Relaxed point defects in K2ZrSi3O9 (P63/m)

Each is one defect in a periodic cell, named by the atoms that it adds and removes. Nearby atoms may have rearranged, and its site needn't be the most stable one. Unless it was free, the lattice is the bulk crystal's, which may come from another functional.

One O vacancy (K12O53Si18Zr6, charge +2), loosely relaxed in r2SCAN:
89
Lattice="0 0 10.2405 10.3902 5.9988 0 0 11.9975 0" pbc="T T T"
Zr 6.782 11.981 0.014
K 3.441 9.855 0.38
K 6.986 15.965 0.435
K 10.216 10.068 0.649
O 5.433 6.283 0.875
O 5.799 13.52 1.073
O 9.677 16.324 1.076
O 3.161 4.518 1.343
O 9.328 7.199 1.25
O 2.693 7.362 1.288
O 5.969 10.496 1.284
O 1.745 12.145 1.276
O 8.409 12.14 1.292
O 0.373 6.53 2.281
Si 5.648 6.758 2.382
O 7.88 9.005 2.402
Si 1.676 7.506 2.515
O 1.121 9.066 2.509
Si 9.972 15.66 2.507
Si 8.525 7.497 2.605
Si 6.374 9.647 2.58
Si 9.142 12.745 2.578
Si 5.292 13.775 2.557
O 5.34 8.332 2.667
Si 2.327 12.507 2.664
O 3.747 13.177 2.684
O 8.944 14.382 2.681
O 5.083 3.391 2.774
Si 3.826 4.429 2.787
O 7.208 6.497 2.845
O 4.658 5.829 3.333
O 6.149 13.28 3.791
O 9.735 16.596 3.784
O 9.426 7.503 3.937
O 2.805 4.272 4.022
O 2.287 7.267 3.988
O 6.216 10.368 4
O 8.789 12.067 3.989
O 1.786 12.172 4.077
K 3.498 9.804 4.624
K 7.13 15.881 4.568
K 0.014 3.988 4.695
Zr 7.006 11.951 5.129
Zr 10.28 6.023 5.174
Zr 3.28 5.974 5.251
K 6.965 8.078 5.693
K 10.365 13.992 5.706
K 3.461 13.985 5.753
O 4.54 4.664 6.203
O 8.529 5.8 6.212
O 4.239 7.526 6.178
O 5.313 11.968 6.327
O 7.714 13.542 6.282
O 0.642 1.518 6.396
O 7.927 10.546 6.364
O 0.766 10.594 6.367
O 1.735 5.885 6.488
O 3.033 11.467 7.449
Si 3.922 8.335 7.543
O 2.387 8.919 7.482
O 4.93 9.631 7.523
Si 5.238 4.441 7.633
Si 1.757 10.447 7.617
Si 4.667 11.261 7.607
O 5.835 14.905 7.622
O 1.443 3.603 7.729
Si 8.132 5.203 7.652
Si 7.357 14.275 7.66
O 8.378 15.583 7.735
Si 0.432 2.297 7.782
Si 1.169 5.209 7.843
O 6.516 5.456 7.824
Si 8.658 10.42 7.781
O 9.938 11.454 7.839
O 9.294 8.895 7.857
O 4.282 4.568 8.909
O 8.814 5.909 8.916
O 4.16 7.551 8.913
O 7.584 13.461 9.018
O 0.796 1.529 9.143
O 1.096 10.571 9.077
O 7.771 10.563 9.107
O 5.079 11.812 9.054
O 1.701 5.834 9.215
K 6.965 7.96 9.539
K 10.281 13.979 9.647
K 3.481 2.047 9.715
Zr 3.53 6.029 10.154
Zr 10.373 17.941 10.198

One O vacancy (K12O53Si18Zr6, charge -2), loosely relaxed in r2SCAN:
89
Lattice="0 0 10.2405 10.3902 5.9988 0 0 11.9975 0" pbc="T T T"
Zr 3.502 6.12 0.012
Zr 6.959 11.968 0.001
K 3.574 10.152 0.25
K 10.368 9.967 0.535
K 6.869 15.955 0.586
O 1.749 12.045 1.062
O 5.837 13.406 1.079
O 5.248 6.182 1.162
O 2.555 7.567 1.221
O 9.645 16.345 1.197
O 2.842 4.601 1.262
O 9.558 7.24 1.344
O 6.124 10.519 1.316
O 8.57 12.123 1.322
O 2.035 2.379 2.293
O 8.011 9.014 2.311
Si 2.227 12.747 2.427
Si 3.047 3.662 2.541
O 0.431 6.59 2.452
Si 5.179 13.472 2.547
Si 5.717 6.732 2.59
Si 8.631 7.511 2.61
Si 1.705 7.614 2.582
Si 6.519 9.645 2.604
O 3.851 12.479 2.582
Si 9.899 15.692 2.639
O 4.563 3.026 2.664
O 7.346 6.483 2.655
O 5.484 8.356 2.656
O 1.052 9.125 2.743
Si 9.178 12.747 2.668
O 8.906 14.378 2.731
O 1.585 12.226 3.8
O 6.131 13.236 3.8
O 2.661 4.338 3.946
O 5.113 6.015 3.891
O 2.509 7.35 3.943
O 9.551 16.587 3.924
O 9.327 7.529 4.05
O 6.457 10.262 4.082
O 8.811 12.079 4.062
K 0.014 4 4.621
K 3.447 10.134 4.587
K 6.867 15.812 4.56
Zr 3.419 5.908 5.128
Zr 0.012 0.064 5.151
Zr 7.003 11.862 5.336
K 3.361 13.936 5.689
K 6.908 7.93 5.756
K 10.385 13.97 5.79
O 4.898 11.925 6.044
O 1.033 10.652 6.231
O 0.753 1.66 6.286
O 4.391 4.447 6.293
O 1.718 5.745 6.307
O 4.135 7.354 6.403
O 7.601 13.557 6.396
O 8.811 5.996 6.492
O 9.196 9.071 7.393
O 4.996 9.547 7.429
Si 5.489 11.143 7.353
O 6.501 5.477 7.502
Si 8.567 10.696 7.473
Si 0.281 2.397 7.639
O 2.389 8.957 7.638
O 8.39 15.643 7.646
Si 5.221 4.454 7.663
Si 8.126 5.26 7.732
Si 3.91 8.347 7.651
Si 1.774 10.531 7.686
Si 1.179 5.281 7.751
O 9.981 11.64 7.816
Si 7.387 14.34 7.772
O 1.339 3.648 7.903
O 5.858 14.94 7.853
O 2.909 11.579 7.974
O 0.689 10.485 8.913
O 5.44 11.782 8.871
O 0.361 1.523 8.984
O 4.429 4.734 9.019
O 1.84 5.991 9.033
O 4.244 7.701 9.093
O 7.986 10.634 9.058
O 7.742 13.603 9.146
O 8.462 5.8 9.206
K 3.5 13.727 9.397
K 0.015 7.962 9.741
K 6.974 8.095 9.679
Zr 10.339 17.897 10.202

One O vacancy (K12O53Si18Zr6, charge +1, atomic moments summing to 0.5 μB), loosely relaxed in r2SCAN:
89
Lattice="0 0 10.2405 10.3902 5.9988 0 0 11.9975 0" pbc="T T T"
Zr 6.908 12.014 0.067
K 0.008 3.968 0.574
K 6.925 4.039 0.562
K 3.466 9.994 0.597
O 1.706 12.156 1.125
O 2.685 4.467 1.173
O 5.159 6.13 1.239
O 2.505 7.407 1.174
O 9.433 7.384 1.219
O 8.649 12.079 1.211
O 6.011 13.488 1.204
O 9.65 16.427 1.167
O 6.149 10.578 1.377
Si 2.974 3.704 2.548
O 8.012 9.086 2.544
O 3.873 12.558 2.521
Si 2.225 12.762 2.516
Si 5.125 13.608 2.522
Si 9.923 15.662 2.548
O 1.972 2.389 2.556
O 4.515 3.128 2.562
O 0.431 6.502 2.597
O 7.331 6.531 2.617
Si 5.694 6.763 2.608
Si 1.705 7.548 2.554
Si 8.621 7.55 2.586
O 5.463 8.396 2.625
O 1.067 9.073 2.568
Si 9.191 12.719 2.576
O 8.924 14.341 2.592
Si 6.493 9.686 2.662
O 2.689 4.485 3.912
O 2.554 7.427 3.906
O 9.447 7.426 3.95
O 1.705 12.085 3.869
O 8.628 12.066 3.944
O 5.942 13.449 3.917
O 9.617 16.472 3.898
O 5.169 6.108 3.973
O 6.298 10.38 4.112
K 0.09 3.946 4.493
K 6.945 4.086 4.564
K 3.447 9.956 4.57
Zr 6.88 12.127 5.043
Zr 3.437 5.998 5.136
Zr 0.023 11.977 5.101
K 0.022 8.04 5.642
K 3.432 1.986 5.689
K 6.885 7.837 5.714
O 0.772 1.531 6.286
O 1.671 5.915 6.261
O 8.748 5.866 6.346
O 4.194 7.522 6.336
O 1.024 10.547 6.251
O 4.313 4.548 6.357
O 5.391 11.87 6.411
O 7.77 13.428 6.354
O 9.24 9.02 7.378
Si 0.377 2.362 7.592
O 1.398 3.656 7.643
O 6.514 5.418 7.562
Si 1.811 10.459 7.643
O 3.106 11.483 7.603
O 5.876 14.863 7.583
Si 5.229 4.393 7.661
Si 8.15 5.204 7.674
Si 1.211 5.287 7.658
Si 3.952 8.308 7.709
O 2.432 8.933 7.75
O 4.98 9.605 7.688
Si 8.676 10.536 7.718
Si 4.732 11.226 7.728
Si 7.407 14.271 7.683
O 8.414 15.576 7.66
O 9.955 11.551 7.768
O 0.513 1.634 9.009
O 1.82 5.909 8.994
O 0.95 10.672 8.974
O 4.494 4.535 9.08
O 8.597 5.828 9.08
O 4.276 7.518 9.062
O 7.819 10.531 9.063
O 5.186 11.842 9.134
O 7.658 13.505 9.064
K 3.361 1.998 9.625
K 0.041 8.036 9.66
K 6.916 7.953 9.75
Zr 3.491 5.989 10.233
Zr 10.348 6.002 10.215

One O vacancy (K12O53Si18Zr6), loosely relaxed in r2SCAN:
89
Lattice="0 0 10.2405 10.3902 5.9988 0 0 11.9975 0" pbc="T T T"
Zr 6.948 11.979 0.015
K 10.371 10.002 0.46
K 6.916 4.005 0.564
K 3.482 10.001 0.586
O 2.719 4.424 1.187
O 5.141 6.109 1.221
O 2.506 7.417 1.186
O 9.456 7.418 1.2
O 8.647 12.064 1.234
O 1.722 12.151 1.153
O 6.008 13.437 1.217
O 9.64 16.454 1.186
O 6.166 10.509 1.292
O 7.341 6.525 2.549
O 2.002 2.365 2.606
O 4.541 3.073 2.616
Si 3.009 3.674 2.573
O 0.435 6.52 2.597
Si 5.703 6.748 2.576
Si 8.627 7.549 2.56
Si 1.706 7.564 2.566
O 5.464 8.379 2.602
O 1.065 9.087 2.566
O 8.013 9.08 2.553
Si 6.488 9.676 2.621
O 3.888 12.512 2.565
Si 2.248 12.739 2.55
Si 9.188 12.721 2.589
Si 5.173 13.544 2.571
O 8.925 14.346 2.574
Si 9.917 15.671 2.558
O 2.709 4.49 3.917
O 2.558 7.442 3.917
O 9.444 7.405 3.928
O 1.703 12.062 3.896
O 5.997 13.365 3.946
O 9.608 16.459 3.918
O 5.196 6.098 3.951
O 6.269 10.393 4.048
O 8.664 12.081 3.971
K 0.074 3.945 4.519
K 6.92 3.995 4.571
K 3.484 9.982 4.583
Zr 3.467 6.006 5.13
Zr 0.004 11.982 5.113
Zr 6.965 12.007 5.165
K 6.945 7.926 5.693
K 0.008 7.99 5.683
K 3.446 13.973 5.697
O 0.744 1.541 6.283
O 4.389 4.55 6.312
O 1.771 5.93 6.321
O 8.704 5.882 6.336
O 4.247 7.539 6.324
O 0.969 10.555 6.293
O 7.717 13.526 6.342
O 5.316 11.869 6.388
O 9.221 9.014 7.424
Si 8.544 10.602 7.47
Si 0.342 2.379 7.597
O 1.391 3.657 7.645
O 6.502 5.454 7.645
O 3.076 11.47 7.631
O 9.94 11.56 7.639
Si 5.223 4.419 7.672
Si 8.14 5.241 7.69
Si 1.168 5.287 7.666
Si 3.947 8.304 7.698
O 2.418 8.913 7.698
O 4.957 9.612 7.733
Si 1.79 10.44 7.662
Si 4.711 11.236 7.732
Si 7.402 14.313 7.707
O 5.866 14.893 7.667
O 8.409 15.618 7.695
O 0.559 1.603 8.992
O 4.409 4.558 9.044
O 1.734 5.885 9.048
O 0.962 10.62 9.02
O 7.853 10.627 8.979
O 8.632 5.876 9.074
O 4.231 7.504 9.053
O 5.177 11.878 9.121
O 7.673 13.551 9.085
K 3.381 2.007 9.648
K 0.003 8.012 9.682
K 6.951 8.044 9.652
Zr 3.448 5.981 10.238
Zr 10.372 6.016 10.222

One O vacancy (K12O53Si18Zr6, charge -4), loosely relaxed in r2SCAN:
89
Lattice="0 0 10.2405 10.3902 5.9988 0 0 11.9975 0" pbc="T T T"
Zr 6.905 12.071 0.077
K 3.57 10.106 0.301
K 6.88 15.936 0.357
K 10.287 10.056 0.463
O 5.706 13.563 1.025
O 5.341 6.246 1.135
O 9.621 16.257 1.09
O 1.64 11.974 1.173
O 2.95 4.554 1.291
O 9.388 7.153 1.254
O 2.666 7.477 1.282
O 6.088 10.585 1.405
O 8.505 12.126 1.428
O 2.004 2.359 2.285
O 8.002 9.02 2.289
O 0.437 6.581 2.39
O 3.834 12.445 2.485
Si 2.214 12.729 2.465
Si 5.136 13.467 2.523
Si 9.957 15.689 2.548
Si 3.006 3.641 2.605
Si 5.686 6.794 2.604
Si 8.611 7.516 2.599
Si 1.728 7.579 2.579
O 1.109 9.114 2.609
O 5.468 8.417 2.721
Si 6.538 9.707 2.67
Si 9.2 12.764 2.716
O 7.305 6.538 2.832
O 8.963 14.397 2.765
O 4.488 2.972 2.863
O 6.175 13.105 3.643
O 4.966 6.027 3.814
O 9.684 16.663 3.779
O 1.709 12.256 3.907
O 2.538 4.36 3.963
O 2.423 7.355 4.007
O 9.436 7.553 3.973
O 6.579 10.303 4.143
O 8.904 12.156 4.152
K 6.883 4.052 4.287
K 3.559 10.061 4.598
K 10.301 10.007 4.886
Zr 0.045 0.062 5.151
Zr 3.386 5.887 5.176
Zr 7.047 12.114 5.404
K 7.109 8.082 5.833
K 10.293 14.067 5.808
K 3.399 13.769 5.875
O 7.18 14.128 5.91
O 4.989 11.767 6.086
O 1.064 10.621 6.216
O 4.346 4.396 6.301
O 8.786 5.687 6.314
O 0.712 1.604 6.357
O 1.726 5.782 6.388
O 4.207 7.367 6.37
Si 5.656 11.126 7.441
O 6.549 5.23 7.466
O 5.223 9.484 7.472
Si 8.294 11.445 7.502
Si 5.234 4.265 7.642
Si 8.174 4.978 7.621
Si 4.049 8.356 7.635
O 8.996 8.652 7.596
O 2.578 9.063 7.598
Si 7.323 14.011 7.586
Si 0.141 2.315 7.718
Si 1.853 10.582 7.652
O 8.448 15.368 7.676
Si 1.092 5.339 7.806
O 1.072 3.704 7.885
O 2.884 11.74 7.876
O 9.983 11.943 7.882
O 5.762 14.74 7.902
O 0.825 10.453 8.923
O 4.463 4.676 9
O 8.583 5.665 9.027
O 5.371 11.645 8.983
O 0.538 1.49 9.069
O 1.851 5.911 9.114
O 4.277 7.656 9.071
O 8.026 10.903 9.086
O 7.599 13.646 9.239
K 7.182 8.189 9.503
K 3.504 13.727 9.461
K 10.263 14.009 9.687
Zr 10.34 17.86 10.147
Zr 3.57 6.065 10.237

One O vacancy (K12O53Si18Zr6, charge -3, atomic moments summing to 0.5 μB), loosely relaxed in r2SCAN:
89
Lattice="0 0 10.2405 10.3902 5.9988 0 0 11.9975 0" pbc="T T T"
Zr 3.49 6.093 0.024
K 3.582 10.176 0.23
K 10.318 9.982 0.485
K 6.893 15.929 0.547
O 5.831 13.407 1.045
O 1.729 12.045 1.085
O 5.235 6.101 1.176
O 2.582 7.562 1.231
O 9.632 16.368 1.196
O 2.783 4.572 1.256
O 9.561 7.263 1.341
O 6.134 10.485 1.255
O 8.581 12.126 1.316
O 2.01 2.365 2.348
O 8 9.015 2.335
O 0.441 6.6 2.428
Si 3.027 3.652 2.545
Si 2.224 12.732 2.453
Si 5.193 13.469 2.528
O 4.543 3.023 2.621
O 7.348 6.478 2.631
Si 5.716 6.716 2.575
Si 8.627 7.516 2.605
Si 1.713 7.622 2.578
O 5.477 8.334 2.573
Si 6.492 9.652 2.582
O 3.851 12.483 2.56
Si 9.899 15.697 2.627
O 1.054 9.132 2.719
Si 9.186 12.736 2.669
O 8.922 14.372 2.711
O 1.602 12.194 3.829
O 6.137 13.261 3.773
O 2.67 4.355 3.946
O 5.116 6.041 3.902
O 2.502 7.361 3.95
O 9.556 16.579 3.921
O 9.331 7.505 4.043
O 6.364 10.278 4.029
O 8.852 12.06 4.063
K 6.856 15.781 4.51
K 0.009 3.97 4.645
K 3.541 10.143 4.63
Zr 3.422 5.918 5.136
Zr 0.003 0.05 5.166
Zr 7.071 11.845 5.386
K 6.939 8.022 5.75
K 3.414 13.84 5.775
K 10.36 13.937 5.784
O 5.002 11.873 6.122
O 0.987 10.612 6.249
O 0.741 1.643 6.294
O 4.4 4.458 6.293
O 1.734 5.76 6.322
O 7.617 13.764 6.261
O 4.11 7.386 6.4
O 8.784 5.976 6.485
O 9.207 9.096 7.407
Si 8.506 10.754 7.403
Si 5.653 11.069 7.388
O 5.017 9.521 7.508
Si 0.276 2.41 7.64
O 6.482 5.492 7.55
Si 5.214 4.451 7.674
Si 3.908 8.349 7.676
O 2.406 9.002 7.68
Si 1.741 10.559 7.704
Si 7.393 14.349 7.72
Si 1.173 5.277 7.756
Si 8.113 5.294 7.765
O 9.99 11.631 7.846
O 8.372 15.682 7.789
O 1.367 3.643 7.878
O 5.855 14.943 7.869
O 2.804 11.678 7.971
O 0.651 10.469 8.929
O 5.43 11.707 8.895
O 0.392 1.545 8.995
O 4.394 4.703 9.02
O 1.843 5.975 9.045
O 8.009 10.618 9.046
O 4.222 7.656 9.1
O 7.735 13.538 9.061
O 8.464 5.903 9.209
K 3.55 13.715 9.408
K 6.947 8.152 9.662
K 10.364 13.938 9.722
Zr 6.974 11.946 10.216
Zr 10.342 17.924 10.194

One O vacancy (K12O53Si18Zr6, charge -1, atomic moments summing to 0.6 μB), loosely relaxed in r2SCAN:
89
Lattice="0 0 10.2405 10.3902 5.9988 0 0 11.9975 0" pbc="T T T"
Zr 6.951 11.975 0.017
K 10.346 10.026 0.433
K 3.508 10.029 0.567
K 6.927 15.956 0.578
O 1.733 12.162 1.128
O 2.737 4.408 1.176
O 5.15 6.068 1.221
O 2.547 7.438 1.178
O 9.475 7.438 1.206
O 8.673 12.104 1.185
O 5.988 13.425 1.208
O 9.64 16.511 1.205
O 6.171 10.522 1.318
O 7.351 6.515 2.529
O 0.451 6.562 2.53
Si 1.722 7.594 2.543
O 5.468 8.357 2.549
O 1.082 9.119 2.542
O 8.012 9.074 2.546
Si 2.254 12.734 2.538
O 8.933 14.383 2.516
O 2.007 2.36 2.609
O 4.546 3.052 2.633
Si 3.022 3.662 2.568
Si 5.711 6.731 2.567
Si 8.629 7.548 2.558
Si 6.482 9.666 2.638
O 3.885 12.494 2.561
Si 9.192 12.752 2.557
Si 5.198 13.51 2.601
Si 9.929 15.696 2.553
O 2.712 4.505 3.896
O 9.432 7.392 3.933
O 2.553 7.457 3.908
O 1.68 12.051 3.87
O 8.712 12.111 3.925
O 9.616 16.446 3.935
O 5.202 6.102 3.951
O 6.014 13.331 3.954
O 6.247 10.312 4.085
K 0.016 3.998 4.491
K 3.525 10.04 4.601
K 6.914 15.874 4.572
Zr 3.457 6.014 5.119
Zr 0.012 11.98 5.122
Zr 7.04 11.885 5.284
K 10.374 13.969 5.645
K 6.962 7.944 5.707
K 3.493 13.97 5.65
O 0.742 1.545 6.28
O 4.375 4.568 6.315
O 1.749 5.935 6.311
O 4.222 7.542 6.321
O 0.988 10.551 6.3
O 5.129 11.894 6.326
O 7.753 13.566 6.34
O 8.722 5.885 6.358
O 9.213 9.007 7.461
Si 8.511 10.609 7.498
Si 0.337 2.386 7.593
O 1.382 3.667 7.635
O 6.498 5.472 7.635
O 5.868 14.907 7.647
Si 5.225 4.429 7.664
Si 1.154 5.296 7.664
Si 8.135 5.258 7.709
Si 3.937 8.304 7.7
O 2.398 8.89 7.737
O 4.936 9.616 7.719
Si 1.762 10.417 7.698
Si 4.682 11.247 7.709
O 9.93 11.569 7.697
Si 7.406 14.321 7.703
O 8.402 15.64 7.747
O 3.031 11.449 7.765
O 0.578 1.603 8.984
O 4.42 4.555 9.043
O 1.755 5.885 9.039
O 4.253 7.496 9.047
O 0.881 10.58 9.025
O 8.61 5.915 9.09
O 7.896 10.592 9.062
O 5.214 11.872 9.088
O 7.659 13.557 9.085
K 3.418 1.984 9.652
K 6.949 8.069 9.68
K 10.359 13.972 9.684
Zr 3.46 5.976 10.236
Zr 10.372 6.032 10.214
